Relaxed structures: I-4 Cu2ZnGeTe4(100) on P-4m2 AlInP2(100) [zincblende (110)]

2 cells of Cu2ZnGeTe4(100) on 6 of AlInP2(100), with [001] along [001]; the film is strained by +0.1% and −4.6% in the plane and +2.9% along its normal. The learned potential PET-MAD placed the film on the substrate, for up to three pairs of terminations. DFT then relaxed up to 6 Å on each side of the interface, with the rest of the substrate held and the rest of the film rigid, and the same atoms of each slab alone.

The interface (Al30Cu32Ge16In30P60Te64Zn16), relaxed in r2SCAN+rVV10:
248
Lattice="0 11.3759 0 -11.9988 0 0 0 0 60.48" pbc="T T F"
P -8.002 1.447 7.858
P -4.002 1.447 7.858
P -0.003 1.447 7.858
P -8.002 7.135 7.858
P -4.002 7.135 7.858
P -0.003 7.135 7.858
Al -10.001 2.474 8.533
Al -6.002 2.474 8.533
Al -2.002 2.474 8.533
Al -10.001 8.162 8.533
Al -6.002 8.162 8.533
Al -2.002 8.162 8.533
In -11.997 0.021 9.983
In -7.998 0.021 9.983
In -3.998 0.021 9.983
In -11.997 5.709 9.983
In -7.998 5.709 9.983
In -3.998 5.709 9.983
P -9.999 4.163 10.151
P -5.999 4.163 10.151
P -2 4.163 10.151
P -9.999 9.851 10.151
P -5.999 9.851 10.151
P -2 9.851 10.151
P -7.998 1.526 12.07
P -3.999 1.526 12.07
P 0.001 1.526 12.07
Al -9.998 2.829 12.128
Al -5.998 2.829 12.128
Al -1.999 2.829 12.128
P -7.998 7.214 12.07
P -3.999 7.214 12.07
P 0.001 7.214 12.07
Al -9.998 8.517 12.128
Al -5.998 8.517 12.128
Al -1.999 8.517 12.128
In -7.999 0 14.099
In -4 0 14.099
In 0 0 14.099
P -9.999 4.138 14.099
P -5.999 4.138 14.099
P -2 4.138 14.099
In -7.999 5.688 14.099
In -4 5.688 14.099
In 0 5.688 14.099
P -9.999 9.826 14.099
P -5.999 9.826 14.099
P -2 9.826 14.099
P -7.999 1.55 16.099
P -4 1.55 16.099
P 0 1.55 16.099
Al -9.999 2.844 16.099
Al -5.999 2.844 16.099
Al -2 2.844 16.099
P -7.999 7.238 16.099
P -4 7.238 16.099
P 0 7.238 16.099
Al -9.999 8.532 16.099
Al -5.999 8.532 16.099
Al -2 8.532 16.099
In -7.999 0 18.099
In -4 0 18.099
In 0 0 18.099
P -9.999 4.138 18.099
P -5.999 4.138 18.099
P -2 4.138 18.099
In -7.999 5.688 18.099
In -4 5.688 18.099
In 0 5.688 18.099
P -9.999 9.826 18.099
P -5.999 9.826 18.099
P -2 9.826 18.099
P -7.999 1.55 20.099
P -4 1.55 20.099
P 0 1.55 20.099
Al -9.999 2.844 20.099
Al -5.999 2.844 20.099
Al -2 2.844 20.099
P -7.999 7.238 20.099
P -4 7.238 20.099
P 0 7.238 20.099
Al -9.999 8.532 20.099
Al -5.999 8.532 20.099
Al -2 8.532 20.099
P -2.005 4.181 22.039
In -11.973 11.304 22.047
In -4.014 11.284 22.029
P -10.012 4.182 22.071
P -6.003 4.177 22.078
In -8.004 5.726 22.116
In -3.999 5.742 22.127
P -9.975 9.759 22.145
P -6.02 9.765 22.129
P -1.987 9.785 22.118
In -7.996 11.353 22.101
In -0.02 5.751 22.152
Al -2.018 2.777 23.94
P -11.988 1.519 24.014
P -4.012 1.489 23.969
Al -10.021 2.816 24.003
Al -5.957 2.79 23.996
P -8.001 1.563 24.128
P -7.976 7.224 24.163
P -3.973 7.321 24.156
P -0.047 7.25 24.219
Al -10.013 8.501 24.219
Al -6.007 8.602 24.251
Al -1.998 8.672 24.263
In -3.648 5.44 25.766
In -7.984 11.101 25.849
In -0.086 11.201 25.848
P -1.954 3.646 26.046
P -5.804 4.096 25.981
P -10.047 4.154 25.953
In -0.228 5.446 26.021
In -7.91 5.521 26.034
In -4.073 11.328 25.955
P -10.059 9.779 26.239
P -5.987 9.741 26.336
P -2.08 9.844 26.371
Te -4.954 2.571 27.838
Te -10.057 2.554 27.903
Cu -10.053 8.417 27.999
Te -1.827 6.413 28.147
Te -8.127 6.739 28.449
Zn -3.419 4.507 29.323
Ge -11.915 7.851 29.42
Zn -9.416 4.631 29.57
Cu -11.824 2.133 29.699
Ge -5.882 8.059 29.659
Cu -3.976 9.509 29.738
Cu -6.274 1.952 29.817
Te -4.814 0.235 30.897
Te -10.618 0.258 30.866
Te -1.776 3.188 30.867
Te -1.793 8.995 30.916
Te -4.822 5.997 30.988
Te -7.942 9.066 30.965
Te -7.813 3.316 31.145
Te -10.934 6.05 31.114
Cu -3.282 7.496 32.434
Ge -3.301 1.756 32.497
Cu -0.414 4.573 32.508
Cu -9.298 7.499 32.481
Zn -0.291 10.424 32.493
Ge -9.339 1.757 32.562
Cu -6.273 4.703 32.568
Zn -6.386 10.288 32.558
Te -10.88 3.247 34.041
Te -4.881 3.247 34.041
Te -7.821 6.044 34.002
Te -1.821 6.044 34.002
Te -7.811 0.359 34.114
Te -1.812 0.359 34.114
Te -10.758 8.931 34.068
Te -4.759 8.931 34.068
Cu -6.314 1.807 35.599
Cu -0.315 1.807 35.599
Zn -9.32 4.635 35.597
Zn -3.32 4.635 35.597
Ge -6.319 7.485 35.598
Ge -0.319 7.485 35.598
Cu -9.319 10.343 35.592
Cu -3.32 10.343 35.592
Te -10.82 0.356 37.085
Te -4.821 0.356 37.085
Te -7.881 8.935 37.125
Te -1.881 8.935 37.125
Te -7.759 3.243 37.151
Te -1.759 3.243 37.151
Te -10.811 6.047 37.197
Te -4.812 6.047 37.197
Ge -9.319 1.797 38.682
Ge -3.319 1.797 38.682
Cu -6.32 4.655 38.676
Cu -0.32 4.655 38.676
Cu -9.314 7.495 38.683
Cu -3.314 7.495 38.683
Zn -6.32 10.323 38.68
Zn -0.321 10.323 38.68
Te -10.88 3.247 40.209
Te -4.881 3.247 40.209
Te -7.821 6.044 40.169
Te -1.821 6.044 40.169
Te -10.758 8.931 40.235
Te -4.759 8.931 40.235
Te -7.811 0.359 40.281
Te -1.812 0.359 40.281
Cu -6.314 1.807 41.766
Cu -0.315 1.807 41.766
Zn -9.32 4.635 41.764
Zn -3.32 4.635 41.764
Ge -6.319 7.485 41.766
Ge -0.319 7.485 41.766
Cu -9.319 10.343 41.76
Cu -3.32 10.343 41.76
Te -10.82 0.356 43.253
Te -4.821 0.356 43.253
Te -7.759 3.243 43.319
Te -1.759 3.243 43.319
Te -7.881 8.935 43.293
Te -1.881 8.935 43.293
Te -10.811 6.047 43.365
Te -4.812 6.047 43.365
Ge -9.319 1.797 44.85
Ge -3.319 1.797 44.85
Cu -6.32 4.655 44.843
Cu -0.32 4.655 44.843
Zn -6.32 10.323 44.848
Zn -0.321 10.323 44.848
Cu -9.314 7.495 44.85
Cu -3.314 7.495 44.85
Te -7.821 6.044 46.336
Te -1.821 6.044 46.336
Te -7.811 0.359 46.449
Te -1.812 0.359 46.449
Te -10.88 3.247 46.376
Te -4.881 3.247 46.376
Te -10.758 8.931 46.403
Te -4.759 8.931 46.403
Cu -6.415 1.883 47.882
Cu -0.416 1.883 47.882
Ge -6.313 7.45 47.941
Ge -0.314 7.45 47.941
Zn -9.268 4.649 47.969
Zn -3.269 4.649 47.969
Cu -9.25 10.265 47.954
Cu -3.25 10.265 47.954
Te -10.886 0.375 49.204
Te -4.886 0.375 49.204
Te -7.778 8.917 49.527
Te -1.778 8.917 49.527
Te -7.812 3.185 49.584
Te -1.812 3.185 49.584
Te -10.8 6.048 49.611
Te -4.8 6.048 49.611
Cu -11.564 3.798 50.587
Cu -5.565 3.798 50.587
Cu -9.873 8.131 50.707
Cu -3.873 8.131 50.707
Ge -9.892 2.132 50.867
Ge -3.893 2.132 50.867
Zn -6.364 10.587 50.992
Zn -0.365 10.587 50.992
Te -8.5 0.323 52.419
Te -2.501 0.323 52.419
Te -10.418 9.637 52.617
Te -4.419 9.637 52.617
